Relaxed structures: amorphous SiO2/HfO2 with an oxide layer of 75% Ba and 25% Zr

Each slab has the added oxide between SiO2 below and HfO2 above. Learned potentials melted, quenched and relaxed it. DFT then relaxed only its middle, for up to 12 steps.

A slab (Ba6Hf24O106Si24Zr2), relaxed in r2SCAN:
162
Lattice="10.5 0 0 0 10.5 0 0 0 30" pbc="T T F"
O 4.413 2.258 5.436
O 3.94 5.146 5.487
O 2.058 3.404 5.625
O 4.41 7.723 5.741
O 5.436 10.142 5.828
O 2.868 0.084 5.897
O 1.858 6.798 5.896
O 9.622 7.086 5.945
Si 3.628 3.621 5.97
O 0.536 1.276 6.134
O 7.02 7.79 6.102
Si 4.308 0.776 6.185
Si 3.434 6.524 6.223
O 0.703 9.109 6.315
Si 5.616 8.594 6.392
O 10.113 3.799 6.466
Si 0.883 2.815 6.554
O 7.891 5.193 6.575
Si 0.564 7.515 6.573
Si 1.424 10.497 6.634
Si 8.194 6.815 6.696
Si 8.693 3.921 7.239
O 8.135 2.381 7.287
O 3.928 3.719 7.559
O 4.317 1.161 7.777
O 3.536 6.479 7.832
O 5.439 8.671 8.008
O 1.507 2.741 8.071
O 0.491 7.145 8.169
O 1.609 0.13 8.256
O 6.822 0.281 8.305
O 8.406 7.182 8.277
Si 4.563 2.6 8.514
Si 7.302 1.797 8.571
O 6.127 2.892 8.612
O 8.848 4.271 8.8
Si 1.221 1.483 9.058
O 10.12 1.422 9.212
Si 9.74 7.282 9.215
Si 6.03 9.64 9.159
Si 3.433 6.181 9.446
O 2.557 4.806 9.722
O 9.884 8.731 9.932
O 4.117 2.73 10.043
O 7.812 1.702 10.139
O 4.928 6.02 10.128
O 7.174 8.989 10.095
O 2.579 7.352 10.198
O 4.846 10.086 10.183
Si 8.812 4.673 10.357
O 9.645 6.095 10.362
O 1.753 2.134 10.455
Si 9.364 1.771 10.588
Si 2.778 3.462 10.588
O 7.284 4.84 10.871
O 9.502 3.329 11.107
Si 5.996 5.796 11.393
Si 10.023 9.318 11.441
O 9.897 0.519 11.547
Si 7.17 8.675 11.685
O 6.734 7.16 11.842
Si 2.321 7.777 11.765
Si 4.564 9.968 11.832
O 0.984 8.797 11.931
O 2.928 3.815 12.128
O 3.608 8.682 12.142
O 8.691 8.866 12.262
O 3.996 0.8 12.447
O 6.107 9.665 12.411
O 2.154 6.433 12.64
Ba 5.878 2.616 12.682
O 5.348 5.158 12.672
Ba 1.555 1.563 13.233
Si 2.204 4.871 13.274
O 0.812 4.192 13.537
O 3.181 4.82 14.548
O 6.189 3.554 14.791
Zr 5.276 5.296 15.13
O 0.79 1.52 15.448
O 0.383 8.81 15.392
O 4.281 7.421 15.481
O 6.841 6.071 16.097
Ba 8.934 2.863 16.234
Ba 1.643 6.691 16.167
Ba 8.091 8.447 16.243
Hf 0.786 10.328 16.482
Ba 2.557 3.153 16.825
O 5.928 10.036 16.771
Hf 4.34 8.708 16.93
O 2.874 10.326 16.864
O 9.343 0.12 17
O 4.735 4.78 17.003
O 0.144 4.568 17.159
Hf 6.264 5.62 18.059
O 7.927 4.323 18.242
O 5.294 7.386 18.19
O 2.892 8.085 18.24
O 0.35 7.085 18.281
O 4.315 1.748 18.448
O 8.037 6.888 18.372
Hf 6.076 0.52 18.527
O 0.971 1.683 18.451
O 7.829 1.709 18.471
Zr 9.659 5.512 18.625
O 0.817 9.751 18.573
Hf 2.703 0.106 19.006
Hf 9.436 0.18 19.044
O 7.542 9.67 19.096
O 4.665 9.767 19.221
O 2.591 3.877 19.521
O 5.904 4.168 19.707
Hf 0.957 8.051 19.947
Hf 7.774 3.056 19.952
O 9.76 3.978 20
Hf 4.14 7.857 19.974
Hf 0.95 2.846 20.059
Hf 4.32 2.963 20.066
Hf 7.958 7.938 20.103
O 9.663 9.141 20.3
O 2.63 1.517 20.547
O 9.565 1.542 20.51
O 6.116 1.639 20.456
O 9.582 6.65 20.526
O 2.559 6.71 20.529
O 6.107 7.008 20.525
O 2.54 9.287 20.484
O 0.843 2.698 22.16
O 4.344 2.696 22.158
O 7.845 2.696 22.158
O 0.843 7.949 22.168
O 4.343 7.947 22.162
O 7.848 7.946 22.165
O 0.846 0.171 22.357
O 4.346 0.17 22.355
O 7.849 0.169 22.357
O 0.846 5.423 22.36
O 4.344 5.422 22.358
O 7.847 5.421 22.358
Hf 2.596 1.286 22.643
Hf 6.098 1.284 22.642
Hf 9.597 1.286 22.644
Hf 6.096 6.535 22.649
Hf 2.595 6.537 22.651
Hf 9.596 6.537 22.652
Hf 0.845 3.949 23.746
Hf 4.345 3.947 23.744
Hf 7.846 3.947 23.744
Hf 4.346 9.2 23.746
Hf 7.848 9.199 23.748
Hf 0.846 9.202 23.75
O 2.598 2.655 24.113
O 6.096 2.655 24.112
O 9.593 2.654 24.117
O 2.601 7.906 24.122
O 6.093 7.907 24.117
O 9.594 7.904 24.126
O 2.594 5.095 24.173
O 6.096 5.095 24.172
O 9.596 5.094 24.174
O 2.595 10.348 24.17
O 6.097 10.347 24.169
O 9.598 10.346 24.173

A slab (Ba6Hf24O106Si24Zr2), relaxed in r2SCAN:
162
Lattice="10.5 0 0 0 10.5 0 0 0 30" pbc="T T F"
O 0.461 9.756 5.415
O 0.655 1.933 5.521
O 9.621 7.134 5.61
O 3.019 0.403 5.848
O 9.746 4.379 5.914
Si 1.363 0.512 6.024
Si 9.87 8.713 6.109
O 8.379 9.39 6.098
Si 10.28 2.947 6.505
O 5.738 10.232 6.528
Si 9.252 5.818 6.558
Si 4.124 10.233 6.905
O 8.962 2.128 7.043
O 7.651 5.815 6.963
O 4.944 6.432 7.042
O 3.642 8.702 6.966
Si 7.14 9.61 7.156
O 2.16 6.698 7.505
O 1.25 0.537 7.641
O 0.056 8.493 7.561
Si 3.674 7.267 7.677
O 0.745 3.134 7.821
Si 6.43 6.566 7.756
O 6.796 8.162 7.819
O 10.139 5.967 7.914
Si 0.728 7.141 8.157
O 7.773 0.113 8.269
O 4.055 0.388 8.399
Si 8.644 1.46 8.495
Si 0.999 1.764 8.678
O 10.069 1.304 9.3
O 6.143 5.999 9.278
O 3.961 7.389 9.272
O 7.835 2.453 9.506
O 2.063 2.364 9.712
O 0.973 7.445 9.701
O 3.822 4.612 9.903
Si 4.334 0.392 10.035
Si 4.651 6.05 10.004
O 4.414 2.015 10.52
Si 3.26 3.149 10.478
O 5.595 10.156 10.611
O 9.839 9.459 10.677
O 2.929 10.289 10.659
O 9.439 4.065 10.903
Si 8.388 2.792 10.989
Si 0.207 8.092 10.957
O 9.591 6.938 11.354
O 4.856 6.4 11.569
O 8.948 1.427 11.688
Si 9.77 5.376 11.825
Si 9.888 0.117 11.87
O 7.191 3.317 11.96
O 2.715 3.402 12.002
O 1.402 8.528 11.979
O 0.909 0.594 12.106
Si 2.162 10.013 12.058
O 0.859 5.368 12.151
Ba 6.793 8.769 12.297
Si 1.926 4.445 13.011
O 8.639 5.277 13.028
O 9.355 9.724 13.104
Si 4.678 6.031 13.167
Si 7.363 4.253 13.285
O 3.077 10.199 13.342
O 5.894 4.952 13.477
O 3.197 5.412 13.478
Ba 4.631 1.767 13.779
O 4.95 7.327 14.038
O 1.041 3.873 14.18
O 6.381 10.294 14.232
O 7.681 3.424 14.594
Si 9.569 9.164 14.679
O 8.529 7.92 14.765
O 0.556 8.626 15.026
Ba 3.129 8.704 15.358
Ba 10.367 6.059 15.516
O 9.152 10.488 15.519
O 3.095 2.687 15.853
Zr 7.008 0.164 16.013
O 5.817 1.836 16.036
Ba 0.276 2.13 15.966
Ba 6.61 7.142 16.18
Zr 7.074 3.243 16.576
Si 3.343 3.93 16.79
O 4.856 4.663 16.818
O 2.011 4.932 16.85
O 5.193 9.678 16.821
O 8.313 4.997 16.866
O 8.269 1.793 17.074
O 7.713 9.221 17.432
O 3.33 3.624 18.481
O 10.334 3.776 18.544
O 3.056 8.937 18.545
O 10.498 1.057 18.603
O 6.744 3.667 18.619
O 10.319 6.289 18.617
O 10.415 9.053 18.642
O 3.174 0.97 18.662
O 6.734 6.271 18.717
Hf 4.829 10.25 18.657
Hf 8.701 10.319 18.71
O 6.665 0.721 18.827
O 3.355 6.177 18.8
Hf 1.52 4.999 18.916
Hf 8.62 4.974 18.88
Hf 5.061 4.964 19.008
Hf 1.533 10.179 19.168
O 5.186 8.714 19.943
Hf 10.297 2.416 20.145
Hf 10.275 7.656 20.147
O 8.413 8.798 20.131
Hf 6.78 2.243 20.181
Hf 3.308 2.331 20.196
Hf 3.292 7.619 20.16
O 8.533 3.499 20.328
Hf 6.826 7.566 20.253
O 1.59 3.533 20.355
O 5.016 3.513 20.413
O 4.943 0.992 20.645
O 8.605 1.007 20.559
O 1.513 6.279 20.589
O 8.578 6.269 20.611
O 1.54 8.771 20.594
O 1.543 1.018 20.7
O 5.056 6.269 20.689
O 3.286 2.158 22.306
O 6.787 2.159 22.306
O 10.289 2.156 22.309
O 3.289 7.408 22.304
O 6.791 7.409 22.303
O 10.291 7.409 22.302
O 3.289 4.881 22.502
O 6.786 4.881 22.501
O 10.285 4.881 22.503
O 3.288 10.13 22.499
O 6.79 10.133 22.501
O 10.288 10.129 22.503
Hf 1.538 0.745 22.79
Hf 5.039 0.745 22.788
Hf 8.54 0.746 22.792
Hf 1.537 5.995 22.786
Hf 5.038 5.996 22.788
Hf 8.536 5.995 22.789
Hf 3.287 3.408 23.891
Hf 6.785 3.408 23.891
Hf 10.287 3.408 23.893
Hf 3.288 8.659 23.889
Hf 6.789 8.659 23.889
Hf 10.288 8.656 23.89
O 1.538 2.113 24.263
O 5.037 2.112 24.261
O 8.539 2.114 24.264
O 1.537 4.554 24.314
O 5.037 4.554 24.315
O 8.534 4.554 24.317
O 1.537 7.363 24.258
O 5.04 7.364 24.259
O 8.538 7.364 24.26
O 1.539 9.804 24.316
O 5.037 9.805 24.313
O 8.537 9.805 24.318

A slab (Ba6Hf24O106Si24Zr2), relaxed in r2SCAN:
162
Lattice="10.5 0 0 0 10.5 0 0 0 30" pbc="T T F"
O 3.448 8.718 5.388
O 0.634 7.739 5.543
O 6.03 9.548 5.518
O 8.596 8.468 5.877
O 4.009 0.845 5.985
O 7.993 0.663 6.15
Si 2.166 7.961 6.114
Si 4.506 9.771 6.1
O 9.42 3.087 6.268
O 2.666 6.396 6.34
Si 7.485 9.611 6.291
O 9.349 5.873 6.36
Si 9.773 7.464 6.433
O 10.472 0.589 6.534
O 3.148 3.468 6.452
Si 9.185 1.55 6.828
Si 3.411 1.947 7.047
Si 2.521 4.906 7.048
Si 9.834 4.478 7.073
O 0.948 4.583 7.222
O 1.863 9.152 7.229
Si 1.078 0.036 7.59
O 2.069 1.305 7.705
O 4.611 9.432 7.697
O 7.209 9.273 7.854
O 10.144 7.732 8.009
O 4.399 2.02 8.345
O 8.902 1.745 8.428
O 6.703 3.17 8.377
O 3.348 5.159 8.406
O 9.188 4.302 8.562
Si 5.838 8.989 8.652
O 0.243 10.16 8.93
Si 8.187 3.088 9.027
O 5.655 7.423 9.04
Si 5.249 3.232 9.121
Si 10.48 8.589 9.336
O 5.372 4.744 9.796
O 1.356 8.125 10.034
O 5.997 9.876 10.016
Si 5.004 6.316 10.097
O 9.316 8.495 10.459
O 5.299 2.385 10.553
O 8.225 2.986 10.594
O 3.503 6.765 10.582
Ba 0.02 1.874 11.244
Si 2.215 7.443 11.191
Si 6.875 10.121 11.325
O 3.458 0.374 11.373
O 8.177 0.517 11.542
O 5.788 6.501 11.517
Si 4.606 1.486 11.645
O 1.317 6.42 12.044
Ba 7.42 4.675 12.052
Si 8.953 8.324 12.054
O 7.301 8.704 12.07
O 5.837 0.562 12.29
O 10.158 4.291 12.25
O 2.7 8.556 12.342
O 9.166 6.715 12.427
O 3.867 2.546 12.638
Si 0.007 5.737 12.718
Si 2.801 10.159 12.709
O 9.747 9.152 13.123
O 1.516 0.42 13.19
Zr 7.759 1.196 13.514
Ba 5.24 7.547 13.593
O 9.467 1.869 13.697
Si 3.606 3.255 14.05
O 3.935 10.112 13.967
O 2.196 4.027 14.243
O 4.731 4.42 14.219
O 6.744 2.81 14.324
O 0.312 5.854 14.36
O 7.34 10.242 14.755
O 6.993 5.412 14.942
O 3.642 2.048 15.149
Si 6.082 4.058 15.083
Ba 0.641 8.556 15.056
Si 1.557 5.217 15.267
Si 3.712 0.402 15.427
Ba 0.735 1.881 15.364
O 2.541 6.427 15.636
O 2.314 10.416 15.995
O 6.629 7.87 16.313
O 4.985 0.166 16.446
O 0.966 4.306 16.483
O 5.56 3.927 16.603
Hf 6.939 9.807 16.588
Hf 7.759 6.095 16.697
O 8.786 4.404 17.023
O 9.358 7.247 16.977
O 8.702 0.014 17.343
Ba 4.164 7.394 17.605
Zr 10.285 4.136 18.231
O 6.497 5.74 18.32
O 0.811 2.093 18.352
Hf 5.18 3.863 18.537
O 1.024 5.958 18.534
O 3.249 9.626 18.457
O 6.05 9.559 18.52
O 6.185 2.03 18.584
O 0.449 9.279 18.697
Hf 9.892 0.62 18.826
O 3.656 2.439 18.833
Hf 10.111 7.402 18.844
Hf 4.566 0.542 18.906
O 9.021 2.598 19.23
O 3.756 5.096 19.186
O 9.162 5.495 19.481
O 8.333 7.836 19.672
Hf 1.998 2.16 20.059
Hf 7.338 5.961 20.136
O 3.173 7.609 20.099
Hf 2.096 9.297 20.07
O 8.424 0.268 20.167
Hf 7.373 2.084 20.157
Hf 2.197 5.889 20.164
Hf 7.035 9.238 20.202
O 6.347 4.023 20.412
O 3.235 0.531 20.483
O 1.135 3.983 20.489
O 0.692 0.605 20.578
O 5.897 0.52 20.656
O 0.693 7.511 20.661
O 6.049 7.489 20.684
O 1.953 2.28 22.278
O 7.203 2.27 22.279
O 1.956 5.769 22.273
O 7.205 5.772 22.276
O 1.955 9.272 22.277
O 7.206 9.266 22.278
O 4.678 2.27 22.472
O 9.926 2.275 22.469
O 4.68 5.77 22.469
O 9.929 5.772 22.466
O 4.68 9.269 22.469
O 9.931 9.275 22.471
Hf 0.544 0.525 22.762
Hf 5.794 0.519 22.762
Hf 0.547 4.024 22.759
Hf 5.795 4.021 22.761
Hf 0.547 7.521 22.757
Hf 5.798 7.519 22.762
Hf 3.21 2.271 23.86
Hf 8.46 2.272 23.862
Hf 3.211 5.769 23.857
Hf 8.463 5.77 23.859
Hf 3.211 9.268 23.859
Hf 8.461 9.27 23.86
O 1.917 0.527 24.231
O 7.167 0.521 24.232
O 1.918 4.027 24.235
O 7.169 4.024 24.232
O 1.919 7.521 24.229
O 7.17 7.521 24.235
O 4.357 0.518 24.285
O 9.608 0.523 24.287
O 4.36 4.02 24.285
O 9.611 4.022 24.285
O 4.36 7.519 24.285
O 9.611 7.52 24.282

A slab (Ba6Hf24O106Si24Zr2), relaxed in r2SCAN:
162
Lattice="10.5 0 0 0 10.5 0 0 0 30" pbc="T T F"
O 0.962 0.732 5.504
O 6.463 9.793 5.45
O 8.982 10.395 5.511
O 3.79 0.089 5.732
O 8.366 7.775 5.688
O 9.45 2.54 5.752
O 7.145 3.904 5.831
Si 7.912 9.303 6.029
Si 9.97 1.032 6.112
O 9.337 5.275 6.061
O 4.889 5.607 6.134
O 4.597 8.189 6.179
Si 5.062 9.721 6.288
Si 2.286 0.317 6.368
O 4.737 3.018 6.374
Si 8.681 3.822 6.399
Si 5.747 4.28 6.566
Si 9.066 6.73 6.743
Si 4.341 6.861 7.039
O 0.046 7.358 7.073
O 1.889 9.407 7.08
O 2.49 1.681 7.242
O 2.732 6.909 7.385
Si 3.699 2.698 7.564
Si 1.471 7.931 7.637
O 9.979 0.842 7.727
O 7.829 9.237 7.663
O 5.452 10.163 7.828
O 8.748 3.639 8.019
O 8.011 6.479 8.003
O 3.157 4.156 8.104
O 6.177 4.528 8.117
O 5.326 6.929 8.349
O 0.675 4.201 8.743
Si 6.609 5.971 8.724
Si 6.807 9.943 8.718
O 4.516 2.015 8.783
O 7.752 0.693 9.216
Si 9.392 0.718 9.239
O 1.269 8.211 9.175
Si 9.758 3.619 9.27
Si 2.151 4.416 9.372
O 9.836 2.129 9.93
O 6.464 9.114 10.072
O 10.044 9.955 10.058
O 2.249 5.8 10.208
Si 4.012 2.441 10.269
O 2.504 3.113 10.326
O 6.798 5.84 10.304
Si 0.205 8.489 10.335
O 9.273 4.596 10.449
O 9.608 7.274 10.371
O 4.965 3.539 10.968
O 3.944 1.099 11.151
Si 9.609 5.928 11.291
O 1.181 8.13 11.599
Si 1.877 6.584 11.663
Si 6.672 9.024 11.709
Si 6.878 6.047 11.897
O 0.506 5.704 12.095
O 6.223 7.492 12.206
O 8.048 9.485 12.298
O 8.43 6.052 12.386
O 5.48 9.907 12.461
Si 4.668 0.786 12.561
Si 5.164 3.609 12.599
O 3.02 6.569 12.7
O 6.24 4.841 12.779
O 5.734 2.03 12.882
Ba 1.636 2.914 13.476
O 3.948 3.804 13.552
O 3.509 0.718 13.652
Ba 7.514 0.468 14.31
Ba 4.528 7.075 14.601
O 2.871 9.002 15.04
Si 3.081 0.079 15.149
O 9.422 2.023 15.055
Ba 0.505 8.134 15.235
O 1.659 0.903 15.33
O 1.582 4.596 15.255
Ba 9.287 4.562 15.76
O 8.385 6.962 15.792
O 6.066 9.023 15.966
O 9.008 9.868 16.002
O 4.288 0.482 16.146
Zr 10.431 1.061 16.476
Hf 7.793 8.462 16.775
O 3.738 6.08 16.996
Hf 2.038 4.972 17.062
O 0.47 6.256 17.116
O 0.464 2.947 17.267
O 0.702 9.813 17.326
Ba 5.304 2.701 17.566
Hf 5.104 9.806 17.726
O 6.79 0.359 18.11
O 6.343 7.953 18.332
O 3.245 3.941 18.387
O 6.209 4.923 18.402
O 8.901 4.529 18.616
O 8.895 8.121 18.593
O 3.838 8.33 18.598
O 4.035 0.771 18.652
O 9.536 1.065 18.651
Hf 4.967 6.453 18.705
Zr 10.05 6.321 18.953
Hf 10.415 9.607 19.108
Hf 10.302 2.98 19.199
O 0.921 4.861 19.387
O 0.835 7.733 19.609
O 6.654 2.666 19.867
Hf 7.615 0.895 20.019
O 1.474 2.465 20.135
Hf 7.409 4.531 20.094
O 1.542 10.079 20.08
Hf 2.664 4.23 20.243
Hf 2.685 8.269 20.232
Hf 2.991 1.017 20.266
O 3.524 6.23 20.34
Hf 7.456 8.082 20.285
O 6.297 6.381 20.436
O 6.513 9.781 20.444
O 9.019 2.822 20.724
O 8.914 6.286 20.663
O 9.05 9.772 20.671
O 3.942 2.784 20.787
O 3.872 9.757 20.85
O 2.602 1.023 22.377
O 7.855 1.028 22.363
O 2.603 4.512 22.384
O 7.855 4.524 22.363
O 2.605 8.01 22.377
O 7.858 8.022 22.36
O 5.126 1.024 22.561
O 10.38 1.024 22.573
O 5.128 4.522 22.566
O 10.381 4.523 22.576
O 5.129 8.021 22.557
O 10.383 8.025 22.567
Hf 4.008 2.772 22.863
Hf 9.265 2.775 22.855
Hf 4.011 6.27 22.862
Hf 9.266 6.275 22.851
Hf 4.012 9.771 22.854
Hf 9.267 9.774 22.852
Hf 6.596 1.025 23.946
Hf 6.6 4.525 23.948
Hf 6.599 8.024 23.943
Hf 1.348 1.02 23.964
Hf 1.346 4.519 23.968
Hf 1.348 8.02 23.962
O 2.639 2.765 24.341
O 7.887 2.778 24.32
O 2.638 6.269 24.336
O 7.888 6.278 24.315
O 2.639 9.766 24.325
O 7.887 9.775 24.313
O 0.196 2.772 24.392
O 5.447 2.774 24.382
O 0.195 6.275 24.388
O 5.448 6.278 24.382
O 0.197 9.772 24.389
O 5.448 9.774 24.375

A slab (Ba6Hf24O106Si24Zr2), relaxed in r2SCAN:
162
Lattice="10.5 0 0 0 10.5 0 0 0 30" pbc="T T F"
O 3.967 4.629 5.338
O 3.258 1.998 5.573
O 1.226 3.705 5.629
O 4.621 7.228 5.671
Si 2.859 3.557 5.933
O 6.643 5.344 6.001
Si 5.016 5.669 6.085
O 6.356 9.007 6.335
O 9.648 1.973 6.401
O 9.304 4.615 6.381
O 8.404 7.239 6.439
O 3.869 9.921 6.389
Si 10.417 3.417 6.611
Si 4.815 8.59 6.605
O 8.76 9.915 6.562
Si 3.644 0.997 6.82
Si 8.084 5.656 6.766
Si 7.81 8.662 6.967
Si 8.967 0.831 7.35
O 5.014 1.647 7.408
O 2.965 3.715 7.544
O 4.716 5.544 7.662
O 7.546 1.38 7.908
O 2.458 1.23 7.962
O 0.539 3.223 8.13
O 4.599 8.04 8.134
O 2.336 6.853 8.318
O 8.011 5.58 8.394
Si 2.073 2.758 8.496
O 9.85 0.458 8.644
Si 6.07 1.26 8.555
Si 3.93 6.607 8.56
O 7.625 8.585 8.6
O 5.637 10.237 8.924
O 10.43 6.488 9.118
O 0.984 8.976 9.21
Si 1.23 7.388 9.386
O 5.955 2.354 9.73
Si 8.986 5.904 9.66
Si 6.67 9.245 9.735
Si 0.167 10.243 9.873
O 2.558 3.181 9.961
O 4.143 6.099 10.069
O 7.508 10.361 10.541
O 1.101 0.899 10.568
O 8.967 4.656 10.678
O 8.192 6.844 10.761
O 5.803 8.35 10.765
O 1.879 7.147 10.888
O 9.373 1.557 11.207
Si 6.014 2.925 11.223
O 10.075 9.393 11.202
Si 3.186 6.302 11.357
Si 2.949 3.324 11.514
O 6.57 4.384 11.485
Si 8.032 0.848 11.692
O 4.485 2.837 11.811
Si 7.842 5.502 11.767
Si 0.414 1.809 11.965
O 2.8 4.866 11.985
Ba 3.508 10.32 11.964
O 6.83 1.846 12.145
O 2.064 2.271 12.317
Si 5.662 7.719 12.295
O 4.068 7.158 12.405
O 6.65 6.509 12.641
O 10.352 3.125 12.757
Si 9.947 9.75 12.795
O 8.419 10.376 12.942
O 0.441 0.539 13.055
O 8.583 5.078 13.179
O 5.593 8.912 13.342
Si 9.675 4.053 13.894
O 10.229 8.852 14.069
O 2.694 9.73 14.059
Ba 6.34 4.143 14.578
O 0.308 4.82 14.716
O 8.712 3.208 14.914
Ba 7.391 9.421 15.096
Zr 1.249 10.495 15.185
Ba 3.903 7.949 15.48
O 6.74 1.625 15.689
O 10.097 1.118 15.816
O 8.064 7.071 15.78
Ba 0.149 7.008 15.939
O 2.368 1.134 16.401
O 4.46 3.245 16.49
Hf 8.532 1.955 16.639
O 1.611 9.136 16.584
Ba 1.244 3.385 16.661
O 5.74 5.701 16.721
O 2.745 5.787 16.741
O 4.62 10.153 16.725
Hf 5.286 1.55 17.056
O 8.584 4.419 17.344
O 8.11 10.495 17.343
Hf 7.537 6.253 17.394
Hf 4.116 4.884 17.681
Hf 2.86 10.24 17.874
O 6.77 2.318 18.316
O 9.232 7.487 18.345
O 9.728 2.246 18.512
O 6.614 7.776 18.514
O 3.124 8.404 18.614
O 2.856 3.659 18.769
O 4.254 1.117 18.885
Hf 8.04 9.316 18.881
Zr 8.807 4 19.298
O 1.678 0.692 19.354
O 7.265 5.286 19.54
O 4.459 5.902 19.507
O 10.215 5.272 19.79
O 9.689 9.88 19.858
O 6.731 10.338 19.936
Hf 2.944 2.246 20.084
Hf 3.123 7.285 20.148
Hf 10.337 1.211 20.151
Hf 6.361 1.682 20.211
Hf 9.931 7.154 20.214
Hf 6.262 6.848 20.271
O 8.204 2.56 20.713
O 1.221 7.834 20.713
O 1.086 2.714 20.819
O 4.756 2.782 20.826
O 8.073 7.851 20.768
O 4.735 8.123 20.84
O 2.934 1.504 22.422
O 6.431 1.506 22.421
O 9.929 1.504 22.418
O 2.933 6.754 22.421
O 6.427 6.755 22.423
O 9.932 6.753 22.418
O 2.934 4.031 22.614
O 6.428 4.032 22.615
O 9.933 4.029 22.613
O 2.934 9.281 22.614
O 6.429 9.283 22.613
O 9.931 9.281 22.613
Hf 1.184 2.915 22.901
Hf 4.681 2.914 22.905
Hf 8.18 2.916 22.902
Hf 1.182 8.167 22.9
Hf 4.682 8.164 22.904
Hf 8.181 8.167 22.902
Hf 2.934 0.25 24.005
Hf 6.432 0.252 24.005
Hf 9.932 0.254 24.002
Hf 2.933 5.501 24.005
Hf 6.431 5.5 24.006
Hf 9.933 5.501 24.002
O 1.178 1.547 24.375
O 4.685 1.545 24.381
O 8.184 1.545 24.377
O 1.185 4.353 24.428
O 4.68 4.351 24.436
O 8.181 4.351 24.428
O 1.179 6.795 24.371
O 4.681 6.794 24.379
O 8.183 6.792 24.372
O 1.184 9.605 24.426
O 4.683 9.602 24.432
O 8.181 9.603 24.428

A slab (Ba6Hf24O106Si24Zr2), relaxed in r2SCAN:
162
Lattice="10.5 0 0 0 10.5 0 0 0 30" pbc="T T F"
O 2.502 4.258 5.267
O 5.231 5.897 5.489
O 10.445 3.09 5.685
Si 3.899 4.96 5.917
O 7.493 2.953 6.111
O 7.966 6.501 6.146
O 4.702 3.563 6.244
Si 1.437 3.488 6.28
Si 9.06 3.06 6.626
Si 6.396 6.218 6.633
O 0.376 6.528 6.659
O 2.119 2.193 6.944
O 3.147 6.063 6.889
Si 6.14 3.351 6.993
Si 9.309 6.097 7.029
O 9.16 4.525 7.27
O 5.918 7.503 7.489
O 1.319 4.409 7.64
O 6.425 4.864 7.57
Si 1.668 5.991 7.579
O 9.197 1.808 7.659
O 5.834 2.175 8.063
O 5.696 10.062 8.227
O 3.481 0.656 8.309
Si 2.323 1.757 8.497
O 9.209 6.753 8.477
Si 6.169 8.598 8.648
Si 5.029 0.92 8.727
O 7.749 8.847 8.84
O 0.892 1.212 9.018
Si 9.854 1.72 9.142
O 1.892 6.64 9.059
O 2.945 2.828 9.518
Si 8.685 7.745 9.713
O 9.894 3.257 9.761
O 8.841 0.806 9.94
O 5.477 8.045 10.021
O 5.022 1.293 10.307
Si 2.101 6.376 10.628
O 9.447 8.869 10.649
Si 4.015 2.566 10.73
O 1.527 4.893 10.838
O 4.929 3.882 10.886
O 8.235 6.652 10.875
Si 0.291 3.865 11.012
O 3.677 6.379 11.101
Si 8.732 10.248 11.233
Si 4.649 7.689 11.355
Ba 7.396 2.726 11.459
O 1.436 7.586 11.494
O 0.857 2.52 11.637
O 3.65 8.939 11.69
O 7.236 10.338 11.716
O 1.578 10.372 11.701
O 9.746 4.705 11.882
O 3.429 2.232 12.163
Si 2.081 8.925 12.208
O 9.69 0.625 12.255
Si 8.644 5.859 12.289
Si 0.76 1.105 12.391
O 5.487 7.447 12.693
Zr 4.306 4.231 12.894
O 7.494 4.942 12.909
Ba 5.108 0.238 13.293
O 5.603 2.819 13.422
O 9.379 6.839 13.38
O 2.673 4.368 13.818
O 1.972 8.76 13.799
O 0.936 1.304 13.942
O 8.968 9.415 14.018
O 8.193 2.228 14.295
O 5.383 5.393 14.296
Si 5.719 6.982 14.3
Si 8.755 7.918 14.515
O 7.213 7.468 14.586
Zr 9.537 0.802 14.848
Hf 6.912 3.712 14.787
Ba 1.262 6.17 14.959
O 3.319 0.026 15.308
O 4.797 7.777 15.327
Si 2.139 9.432 15.383
Ba 2.579 2.518 15.692
O 0.646 9.945 15.811
O 9.455 7.662 15.972
O 5.57 2.914 16.135
O 10.426 2.143 16.278
O 7.386 4.819 16.281
O 2.38 8.134 16.317
O 8.56 0.08 16.438
O 3.537 5.351 16.872
O 0.83 5.141 17.104
Hf 4.107 7.297 17.246
Ba 6.079 0.414 17.342
Hf 9.771 9.239 17.331
Hf 5.657 4.435 17.585
Si 0.077 2.04 17.861
O 5.765 6.4 17.863
Ba 8.913 5.606 18.144
O 0.176 0.436 18.32
O 4.495 8.964 18.338
O 1.45 2.83 18.378
Hf 2.233 4.869 18.4
O 8.2 9.014 18.606
O 4.081 3.622 18.736
O 7.055 3.806 18.821
O 9.536 2.759 18.859
O 0.396 8.356 18.889
O 2.765 6.781 19.14
O 6.998 0.912 19.595
O 4.236 0.73 19.815
O 0.653 5.332 19.843
Hf 4.162 9.362 20.194
Hf 7.723 2.625 20.316
Hf 1.14 7.221 20.294
Hf 0.439 10.319 20.31
Hf 7.832 9.766 20.384
O 1.624 1.327 20.516
Hf 4.046 2.58 20.472
Hf 0.58 3.082 20.485
O 9.276 0.851 20.725
O 2.449 3.794 20.947
O 2.211 9 20.892
O 5.84 3.255 21.009
O 9.583 8.837 21.03
O 5.968 9.099 20.951
O 9.277 3.751 21.076
O 0.625 2.355 22.629
O 4.122 2.355 22.629
O 7.624 2.357 22.628
O 0.626 7.605 22.631
O 4.123 7.605 22.632
O 7.627 7.606 22.631
O 0.63 4.882 22.826
O 4.129 4.881 22.825
O 7.63 4.883 22.823
O 0.629 10.131 22.825
O 4.128 10.131 22.825
O 7.629 10.132 22.822
Hf 2.379 3.766 23.115
Hf 5.879 3.768 23.113
Hf 9.379 3.769 23.113
Hf 2.378 9.017 23.116
Hf 5.878 9.019 23.114
Hf 9.378 9.018 23.115
Hf 0.629 1.104 24.213
Hf 4.129 1.104 24.213
Hf 7.63 1.104 24.211
Hf 0.631 6.353 24.215
Hf 4.131 6.351 24.215
Hf 7.63 6.353 24.214
O 2.375 2.397 24.588
O 5.876 2.398 24.584
O 9.376 2.398 24.584
O 2.382 5.205 24.64
O 5.881 5.206 24.639
O 9.38 5.206 24.639
O 2.376 7.646 24.59
O 5.877 7.647 24.587
O 9.379 7.648 24.588
O 2.379 10.455 24.639
O 5.88 10.456 24.638
O 9.379 10.456 24.639
